Relaxed structures from a DFT study of these cases:
- the reaction Hf(OtBu)4 → Hf(OtBu)3* + OtBu* (Hf(OtBu)4 = tetrakis(tert-butoxo)hafnium) on amorphous WO3 with 4.1 OH per nm² (a model of tungsten's native oxide)
- the reaction O-H* + Hf(OtBu)4 → O-Hf(OtBu)3* + tBuOH (Hf(OtBu)4 = tetrakis(tert-butoxo)hafnium) on amorphous WO3 with 4.1 OH per nm² (a model of tungsten's native oxide)
- tetrakis(tert-butoxo)hafnium adsorbed on amorphous WO3 with 4.1 OH per nm² (a model of tungsten's native oxide)

They can include metastable forms and reference structures, such as a clean host or a free molecule. Learned potentials proposed many of the starting structures, and made any amorphous part.

A slab (C12H32HfO78W24), relaxed in r2SCAN+rVV10 with the first 41 atoms held:
147
Lattice="13 0 0 -6.5 11.2583 0 0 0 35" pbc="T T F"
O 9.265 6.312 6
O 4.03 7.802 6.834
O 5.082 1.396 6.901
O 6.802 7.093 6.996
W 8.525 6.497 7.505
O 9.619 2.319 7.848
W 5.19 7.299 7.954
O -4.59 11.031 8.09
O 8.461 4.839 8.161
O -3.351 7.589 8.39
W 5.209 1.922 8.495
O -0.436 8.037 8.542
O 4.078 3.421 8.591
O 6.772 2.964 8.651
O 0 2.267 8.779
O 4.562 5.848 8.786
O 1.914 5.646 9.039
W 8.707 3.062 9.056
O 5.324 8.605 9.173
O 6.236 0.538 9.312
O -2.498 9.728 9.434
O 3.776 1.086 9.534
O 7.17 6.813 9.628
W -1.751 8.041 9.59
W 3.144 4.679 9.686
W -3.952 10.958 9.659
O -5.116 9.355 10.006
O -2.032 6.262 10.066
O 8.383 1.628 10.191
O 9.856 3.882 10.182
O 2.038 3.284 10.321
W 0.402 2.379 10.408
O 1.269 0.734 10.642
O -0.513 4.042 10.75
W 6.707 8.163 10.662
W 7.045 0.512 11.014
O 11.819 1.503 11.228
O 2.555 7.682 11.188
O 1.342 10.29 11.179
O 3.686 5.254 11.292
O -0.996 8.367 11.286
O 5.697 9.855 11.337
W -1.948 4.903 11.479
O 5.242 7.316 11.636
O 5.385 0.17 11.751
O -3.492 10.416 11.791
O 9.196 5.721 11.984
O 7.704 7.862 12.186
W 5.139 11.252 12.231
W 3.57 7.035 12.372
O 7.246 1.686 12.502
O -1.029 6.117 12.457
O 3.256 1.702 12.638
O 3.483 10.999 12.674
O 10.645 3.746 12.772
O 0.546 2.759 12.88
W 3.898 0.162 12.96
W -0.776 8.148 13.163
W 8.758 6.767 13.349
O -2.75 7.74 13.293
O 0.994 8.733 13.324
O 2.297 6.048 13.511
O 3.573 8.462 13.57
O -1.38 9.689 13.707
O 6.093 11.202 13.759
O 7.2 5.885 14.014
O 4.59 5.845 14.074
O 5.34 0.934 14.222
W 6.819 1.946 14.319
O 7.975 0.043 14.408
O 8.608 2.945 14.362
O 6.042 3.503 14.374
W 2.28 9.726 14.366
O -3.694 10.928 14.537
W 0.666 3.226 14.552
O 2.535 3.548 14.551
O 9.658 5.554 14.607
H -0.938 6.244 14.73
O -0.909 4.148 14.811
O -0.605 7.157 14.767
O 8.182 8.242 14.774
O 10.879 1.796 14.871
W 10.108 3.773 14.884
W 3.013 5.314 15.104
O 3.966 10.429 15.299
W 6.043 5.519 15.416
O 0.418 1.749 15.49
W 11.731 0.413 15.577
W -4.578 9.775 15.627
O 1.186 4.797 15.902
O 1.76 9.057 15.86
O 7.105 1.817 16.218
O 4.384 4.702 16.161
H 0.555 5.462 16.204
O 2.772 6.774 16.18
O 6.014 7.019 16.211
H 2.208 7.593 16.162
O 6.799 10.452 16.233
H 3.49 1.912 16.378
H 7.627 1.099 16.589
H 7.253 3.619 16.65
O 10.023 3.699 16.587
O 7.108 4.588 16.616
H 4.319 0.472 16.998
O -3.584 9.411 16.952
C 3.99 1.482 17.248
O 11.589 0.696 17.331
H 4.871 2.088 17.462
H 2.124 3.353 17.977
O 1.883 0.731 18.084
H 7.675 7.077 18.124
C 3.054 1.463 18.447
Hf -6.318 11.222 18.523
H 5.217 7.282 18.631
C 2.626 2.877 18.822
O 6.729 9.386 19.016
H 3.49 3.487 19.094
C 7.914 7.318 19.16
H -4.133 7.849 19.181
H -2.561 10.98 19.358
C 3.701 0.752 19.631
H 10.926 2.833 19.574
H 1.933 2.848 19.666
H 8.018 6.383 19.713
C 5.461 7.484 19.675
C 6.815 8.18 19.767
H 4.621 1.257 19.932
H -0.514 3.527 20.04
O -0.37 0.89 20.082
H 4.681 8.117 20.103
H 5.479 6.538 20.22
C -1.401 3.011 20.414
H 3.017 0.743 20.484
H 10.083 0.751 20.735
C 11.997 1.69 21.067
H -1.903 3.663 21.131
C 7.144 8.552 21.209
H -4.897 9.073 21.253
C 10.769 0.936 21.564
H 6.372 9.211 21.613
H 0.876 2.436 21.832
H 7.205 7.661 21.836
H 4.563 11.235 21.992
C -0.008 1.912 22.2
H 10.242 1.511 22.328
H 0.307 0.954 22.618
H -0.457 2.509 22.995

A slab (C16H42HfO79W24), relaxed in r2SCAN+rVV10 with the first 41 atoms held:
162
Lattice="13 0 0 -6.5 11.2583 0 0 0 35" pbc="T T F"
O 9.265 6.312 6
O 4.03 7.802 6.834
O 5.082 1.396 6.901
O 6.802 7.093 6.996
W 8.525 6.497 7.505
O 9.619 2.319 7.848
W 5.19 7.299 7.954
O -4.59 11.031 8.09
O 8.461 4.839 8.161
O -3.351 7.589 8.39
W 5.209 1.922 8.495
O -0.436 8.037 8.542
O 4.078 3.421 8.591
O 6.772 2.964 8.651
O 0 2.267 8.779
O 4.562 5.848 8.786
O 1.914 5.646 9.039
W 8.707 3.062 9.056
O 5.324 8.605 9.173
O 6.236 0.538 9.312
O -2.498 9.728 9.434
O 3.776 1.086 9.534
O 7.17 6.813 9.628
W -1.751 8.041 9.59
W 3.144 4.679 9.686
W -3.952 10.958 9.659
O -5.116 9.355 10.006
O -2.032 6.262 10.066
O 8.383 1.628 10.191
O 9.856 3.882 10.182
O 2.038 3.284 10.321
W 0.402 2.379 10.408
O 1.269 0.734 10.642
O -0.513 4.042 10.75
W 6.707 8.163 10.662
W 7.045 0.512 11.014
O 11.819 1.503 11.228
O 2.555 7.682 11.188
O 1.342 10.29 11.179
O 3.686 5.254 11.292
O -0.996 8.367 11.286
O 5.674 9.828 11.299
W -1.937 4.959 11.454
O 5.276 7.297 11.646
O 5.4 0.184 11.782
O -3.458 10.337 11.751
O 9.322 5.765 12.076
O 7.781 7.862 12.158
W 5.12 11.233 12.203
O -0.95 6.11 12.417
W 3.582 7.047 12.375
O 7.3 1.698 12.509
O 3.464 10.98 12.712
O 3.167 1.532 12.792
O 0.593 2.709 12.81
O 10.687 3.739 12.807
W 3.877 0.004 13.013
W -0.64 8.147 13.159
O 1.093 8.761 13.287
W 8.797 6.908 13.406
O -2.62 7.718 13.378
O 2.341 6.087 13.538
O 3.637 8.474 13.56
O 6.127 11.21 13.642
O -1.244 9.685 13.72
O 7.304 5.892 14.045
O 4.648 5.859 14.093
O 5.351 0.931 14.236
W 6.829 1.905 14.301
O 7.974 0.05 14.439
O 8.7 2.935 14.405
O 6.108 3.494 14.358
O 2.608 3.587 14.381
W 2.396 9.788 14.381
W 0.772 3.165 14.479
O -3.603 10.615 14.536
O 11.053 1.817 14.695
W 10.229 3.76 14.69
O -0.725 4.19 14.733
O 9.75 5.492 14.663
H -0.682 6.197 14.719
O -0.416 7.134 14.735
O -4.737 8.295 14.697
W 3.063 5.295 15.111
O 3.994 10.496 15.311
O 0.564 1.682 15.441
W 6.109 5.508 15.405
W 11.824 0.467 15.607
O 1.835 9.035 15.826
W -4.571 9.727 15.892
H 3.921 1.748 16.003
O 1.37 4.576 16.031
O 6.735 10.318 16.02
H 2.217 7.582 16.116
H -1.312 10.745 16.146
O 7.159 1.837 16.219
O 4.434 4.683 16.157
O 2.738 6.731 16.197
O 6.107 6.972 16.266
H 7.812 1.208 16.54
H 0.756 5.183 16.464
H 7.245 3.536 16.554
O 10.372 3.58 16.557
O 7.155 4.518 16.581
H 10.768 2.819 17.019
C 3.877 1.743 17.091
O -4.252 8.41 17.134
O -3.829 10.953 17.067
O 11.511 0.986 17.216
C -1.447 10.751 17.228
H 2.986 2.287 17.409
H 4.757 2.264 17.471
H -0.466 7.614 17.453
C 3.841 0.323 17.633
H -1.566 9.727 17.588
H -0.548 11.171 17.681
H -1.121 6.004 17.821
H 0.566 6.412 18.242
C -0.456 6.799 18.178
H 6.019 9.067 18.234
H 8.424 3.436 18.443
H 6.114 4.522 18.779
Hf -4.085 7.695 18.997
C 3.668 0.327 19.145
C 5.697 8.783 19.239
H -6.014 11.192 19.152
O 8.283 5.921 19.289
H 5.709 7.692 19.309
H 0.018 9.225 19.349
H 2.766 0.869 19.425
O -2.224 7.816 19.44
H 4.664 9.119 19.36
C 8.609 3.563 19.508
H -2.893 10.572 19.544
H 4.528 0.823 19.599
C -0.909 7.284 19.557
H 9.684 3.693 19.651
C 6.352 4.62 19.838
H 8.296 2.662 20.039
C 7.855 4.781 20.03
C 0.003 8.398 20.059
O -5.062 8.917 20.109
C 6.637 10.919 20.15
H -1.62 5.346 20.183
H 5.824 5.49 20.235
H 1.024 8.032 20.184
H 12.139 0.083 20.285
C 6.603 9.404 20.299
H 5.993 3.734 20.366
C -0.946 6.125 20.545
H 0.047 5.691 20.674
H 0.809 0.097 20.891
H -0.356 8.77 21.02
C 8.185 5.025 21.5
H -1.303 6.471 21.517
H 9.262 5.153 21.63
C 6.159 8.999 21.698
H 6.14 7.911 21.788
H 7.682 5.927 21.855
H 5.158 9.38 21.911
H 7.861 4.184 22.115
H 6.85 9.397 22.443

A slab (H6O75W24), relaxed in r2SCAN+rVV10 with the first 41 atoms held:
105
Lattice="13 0 0 -6.5 11.2583 0 0 0 35" pbc="T T F"
O 9.265 6.312 6
O 4.03 7.802 6.834
O 5.083 1.396 6.901
O 6.802 7.093 6.996
W 8.525 6.497 7.505
O 9.619 2.319 7.848
W 5.19 7.299 7.954
O -4.59 11.031 8.09
O 8.461 4.839 8.161
O -3.351 7.589 8.39
W 5.209 1.922 8.495
O -0.436 8.037 8.541
O 4.078 3.421 8.591
O 6.772 2.964 8.651
O 0 2.267 8.779
O 4.562 5.848 8.786
O 1.914 5.646 9.039
W 8.707 3.062 9.056
O 5.324 8.605 9.173
O 6.236 0.538 9.312
O -2.498 9.727 9.434
O 3.776 1.086 9.534
O 7.17 6.813 9.628
W -1.751 8.041 9.59
W 3.143 4.679 9.686
W -3.952 10.958 9.659
O -5.116 9.355 10.006
O -2.032 6.262 10.066
O 8.383 1.628 10.191
O 9.856 3.882 10.182
O 2.038 3.284 10.321
W 0.402 2.379 10.408
O 1.269 0.734 10.642
W 6.707 8.163 10.662
O -0.513 4.042 10.75
W 7.045 0.512 11.014
O 11.819 1.503 11.228
O 2.555 7.682 11.188
O 1.342 10.29 11.179
O 3.686 5.254 11.291
O -0.996 8.367 11.286
O 5.69 9.834 11.319
W -1.932 4.937 11.453
O 5.275 7.296 11.643
O 5.376 0.181 11.74
O -3.501 10.407 11.774
O 9.242 5.732 12.032
O 7.752 7.879 12.193
W 5.131 11.236 12.228
O -1.004 6.109 12.441
W 3.577 7.037 12.367
O 7.246 1.665 12.514
O 3.256 1.704 12.619
O 3.479 10.959 12.723
O 10.632 3.737 12.776
W 3.881 0.158 12.944
O 0.645 2.832 12.864
W -0.717 8.162 13.179
W 8.741 6.803 13.369
O -2.711 7.679 13.433
O 0.998 8.681 13.368
O 2.381 5.997 13.468
O 3.576 8.442 13.581
O -1.389 9.696 13.651
O 6.135 11.21 13.673
O 4.664 5.836 14.107
O 7.254 5.865 14.051
O 5.309 0.919 14.231
W 6.804 1.89 14.331
O 8.628 2.888 14.335
O 7.947 0.007 14.434
O 6.081 3.473 14.394
W 0.725 3.259 14.544
W 2.41 9.774 14.452
O -3.729 10.932 14.507
O 9.687 5.451 14.647
O 10.957 1.766 14.657
O 2.608 3.505 14.726
W 10.158 3.704 14.7
O -0.899 4.08 14.782
O -0.571 7.171 14.835
O 8.19 8.216 14.823
W 3.101 5.309 15.111
H -1.383 6.689 15.053
O 3.977 10.462 15.34
H 0.495 5.804 15.421
O 0.438 1.784 15.5
O 1.119 5.053 15.548
W 6.103 5.473 15.483
W -4.662 9.816 15.6
W 11.77 0.503 15.665
O 1.814 9.015 15.872
O 6.715 10.491 16.128
O 7.117 1.792 16.225
O 4.454 4.682 16.205
O 2.894 6.762 16.194
H 2.296 7.556 16.221
O 6.106 6.963 16.287
O 10.16 3.49 16.545
H 7.56 1.036 16.622
O 7.197 4.517 16.629
H 7.305 3.541 16.658
O -3.732 9.595 16.998
H 10.556 2.764 17.066
O 11.337 1.066 17.223

A slab (C12H32HfO78W24), relaxed in r2SCAN+rVV10 with the first 41 atoms held:
147
Lattice="13 0 0 -6.5 11.2583 0 0 0 35" pbc="T T F"
O 9.265 6.312 6
O 4.03 7.802 6.834
O 5.083 1.396 6.901
O 6.802 7.093 6.996
W 8.525 6.497 7.505
O 9.619 2.319 7.848
W 5.19 7.299 7.954
O -4.59 11.031 8.09
O 8.461 4.839 8.161
O -3.351 7.589 8.39
W 5.209 1.922 8.495
O -0.436 8.037 8.541
O 4.078 3.421 8.591
O 6.772 2.964 8.651
O 0 2.267 8.779
O 4.562 5.848 8.786
O 1.914 5.646 9.039
W 8.707 3.062 9.056
O 5.324 8.605 9.173
O 6.236 0.538 9.312
O -2.498 9.727 9.434
O 3.776 1.086 9.534
O 7.17 6.813 9.628
W -1.751 8.041 9.59
W 3.143 4.679 9.686
W -3.952 10.958 9.659
O -5.116 9.355 10.006
O -2.032 6.262 10.066
O 8.383 1.628 10.191
O 9.856 3.882 10.182
O 2.038 3.284 10.321
W 0.402 2.379 10.408
O 1.269 0.734 10.642
W 6.707 8.163 10.662
O -0.513 4.042 10.75
W 7.045 0.512 11.014
O 11.819 1.503 11.228
O 2.555 7.682 11.188
O 1.342 10.29 11.179
O 3.686 5.254 11.291
O -0.996 8.367 11.286
O 5.705 9.849 11.353
W -1.948 4.901 11.489
O 5.255 7.307 11.639
O 5.371 0.196 11.734
O -3.502 10.43 11.786
O 9.206 5.731 12.004
O 7.717 7.866 12.186
W 5.137 11.252 12.235
W 3.575 7.03 12.362
O 7.243 1.67 12.51
O -1.026 6.121 12.465
O 3.249 1.72 12.664
O 3.484 10.996 12.666
O 10.636 3.754 12.78
O 0.568 2.837 12.917
W 3.895 0.173 12.955
W -0.78 8.128 13.164
W 8.736 6.766 13.366
O -2.746 7.717 13.378
O 0.978 8.633 13.397
O 2.332 5.996 13.456
O 3.558 8.439 13.583
O -1.386 9.693 13.629
O 6.07 11.226 13.776
O 7.192 5.868 14.012
O 4.596 5.825 14.078
O 5.338 0.91 14.225
W 6.812 1.936 14.324
O 8.576 2.94 14.329
O 6.016 3.482 14.384
W 2.293 9.69 14.431
O 1.466 11.249 14.411
O -3.697 10.919 14.529
W 0.634 3.259 14.594
O 9.636 5.557 14.655
O 2.52 3.496 14.787
O 8.143 8.243 14.773
O 10.785 1.756 14.946
W 10.054 3.767 14.93
O -1.012 4.029 14.885
O -0.652 7.177 14.857
W 3.021 5.309 15.092
H -1.47 6.707 15.085
O 3.966 10.386 15.309
W 6.041 5.498 15.437
H 0.4 5.846 15.352
O 0.345 1.765 15.517
O 1.023 5.092 15.506
W 11.711 0.41 15.603
W -4.582 9.774 15.625
O 1.75 9.034 15.918
O 7.117 1.796 16.216
O 4.395 4.704 16.177
O 2.832 6.751 16.205
O 6.021 7.005 16.219
H 2.206 7.515 16.239
O 6.809 10.455 16.253
H 3.558 1.809 16.369
H 7.629 1.071 16.587
O 9.885 3.673 16.624
O 7.122 4.572 16.623
H 7.288 3.608 16.663
O -3.573 9.396 16.935
H 4.359 0.444 17.173
C 4.009 1.47 17.304
O 11.568 0.645 17.363
H 4.871 2.107 17.509
H 2.026 3.326 17.702
O 1.883 0.735 18.105
H 7.716 7.096 18.074
C 3.004 1.552 18.443
Hf -6.309 11.201 18.539
C 2.504 2.981 18.622
H 5.256 7.265 18.61
H 3.328 3.66 18.851
O 6.759 9.37 19.045
C 7.959 7.305 19.116
H -4.09 7.838 19.15
H 1.769 3.027 19.427
H 8.07 6.352 19.638
H -2.592 11.235 19.601
C 3.601 1.015 19.738
H 10.049 1.463 19.745
C 5.51 7.439 19.657
H -1.281 3.341 19.79
C 6.859 8.141 19.758
H 4.474 1.601 20.036
O -0.397 0.883 20.082
H 4.729 8.054 20.111
H 5.539 6.478 20.175
H 2.862 1.061 20.542
C 10.337 1.171 20.756
C -1.022 3.066 20.814
H 10.22 0.09 20.857
C 11.786 1.568 21.02
H 0.017 3.344 21.001
C 7.198 8.47 21.207
H -4.851 9.005 21.26
H 9.665 1.66 21.464
H -1.657 3.633 21.496
H 6.42 9.101 21.641
H 7.279 7.559 21.802
C 12.224 1.148 22.418
H 12.092 0.073 22.549
H 0.278 1.388 22.57
H 11.636 1.665 23.178

A slab (C12H32HfO78W24), relaxed in r2SCAN+rVV10 with the first 41 atoms held:
147
Lattice="13 0 0 -6.5 11.2583 0 0 0 35" pbc="T T F"
O 9.265 6.312 6
O 4.03 7.802 6.834
O 5.082 1.396 6.901
O 6.802 7.093 6.996
W 8.525 6.497 7.505
O 9.619 2.319 7.848
W 5.19 7.299 7.954
O -4.59 11.031 8.09
O 8.461 4.839 8.161
O -3.351 7.589 8.39
W 5.209 1.922 8.495
O -0.436 8.037 8.541
O 4.078 3.421 8.591
O 6.772 2.964 8.651
O 0 2.267 8.779
O 4.562 5.848 8.786
O 1.914 5.646 9.039
W 8.707 3.062 9.056
O 5.324 8.605 9.173
O 6.236 0.538 9.312
O -2.498 9.728 9.434
O 3.776 1.086 9.534
O 7.17 6.813 9.628
W -1.751 8.041 9.59
W 3.144 4.679 9.686
W -3.952 10.958 9.659
O -5.116 9.355 10.006
O -2.032 6.262 10.066
O 8.383 1.628 10.191
O 9.856 3.882 10.182
O 2.038 3.284 10.321
W 0.402 2.379 10.408
O 1.269 0.734 10.642
O -0.513 4.042 10.75
W 6.707 8.163 10.662
W 7.045 0.512 11.014
O 11.819 1.503 11.228
O 2.555 7.682 11.188
O 1.342 10.29 11.179
O 3.686 5.254 11.291
O -0.996 8.367 11.286
O 5.703 9.849 11.348
W -1.948 4.901 11.486
O 5.255 7.307 11.639
O 5.371 0.195 11.734
O -3.501 10.428 11.786
O 9.204 5.733 12.004
O 7.716 7.868 12.188
W 5.138 11.251 12.233
W 3.575 7.03 12.362
O 7.243 1.668 12.512
O -1.027 6.121 12.465
O 3.251 1.718 12.663
O 3.485 10.996 12.667
O 10.633 3.753 12.775
O 0.574 2.832 12.901
W 3.895 0.171 12.954
W -0.781 8.127 13.164
W 8.736 6.766 13.365
O -2.746 7.718 13.377
O 0.978 8.633 13.395
O 2.332 5.997 13.456
O 3.559 8.44 13.582
O -1.385 9.693 13.629
O 6.074 11.218 13.773
O 7.193 5.868 14.014
O 4.597 5.825 14.077
O 5.339 0.908 14.227
W 6.813 1.933 14.326
O 8.577 2.939 14.331
O 6.018 3.48 14.386
W 2.293 9.689 14.429
O 1.466 11.25 14.412
O -3.698 10.917 14.526
W 0.638 3.256 14.58
O 9.638 5.556 14.652
O 2.523 3.495 14.776
O 8.147 8.238 14.781
O 10.79 1.754 14.928
W 10.059 3.765 14.922
O -1.007 4.028 14.869
O -0.651 7.176 14.857
W 3.023 5.307 15.09
H -1.469 6.707 15.086
O 3.966 10.386 15.309
W 6.041 5.495 15.438
H 0.402 5.838 15.354
O 0.351 1.765 15.506
O 1.025 5.084 15.505
W 11.711 0.409 15.596
W -4.582 9.773 15.626
O 1.752 9.032 15.916
O 7.118 1.796 16.218
O 4.395 4.701 16.175
O 2.83 6.748 16.205
O 6.019 7.001 16.222
H 2.206 7.514 16.235
O 6.812 10.459 16.254
H 3.52 1.834 16.36
H 7.646 1.082 16.59
O 9.901 3.668 16.618
O 7.122 4.569 16.623
H 7.286 3.604 16.66
O -3.573 9.409 16.939
H 4.329 0.463 17.147
C 3.986 1.491 17.286
O 11.568 0.653 17.353
H 4.854 2.123 17.477
H 2.002 3.347 17.728
O 1.875 0.76 18.131
H 7.692 7.104 18.067
C 3.003 1.575 18.444
Hf -6.315 11.214 18.541
C 2.51 3.006 18.634
H 5.246 7.286 18.654
H 3.342 3.684 18.834
C 7.959 7.312 19.103
H -4.086 7.839 19.117
O 6.768 9.385 19.053
H 10.554 2.495 19.5
H 1.802 3.056 19.463
H 3.933 0 19.583
H 8.073 6.359 19.624
C 3.627 1.038 19.727
C 5.522 7.462 19.695
C 6.877 8.157 19.766
H 4.503 1.626 20.008
O -0.435 0.888 20.074
H 9.921 0.956 20.107
H 5.555 6.502 20.215
H 4.755 8.083 20.163
C 10.423 1.883 20.394
H 2.903 1.081 20.545
H -0.388 3.499 20.539
C 11.773 1.572 21.033
H 9.782 2.421 21.095
C 7.25 8.486 21.207
H -4.793 9.012 21.237
C -0.502 2.858 21.414
H 6.488 9.125 21.658
H 0.488 2.629 21.814
H 7.337 7.575 21.802
H 4.617 10.99 21.949
C 11.61 0.66 22.243
H -1.064 3.407 22.172
H 12.586 0.416 22.666
H 11.007 1.143 23.014
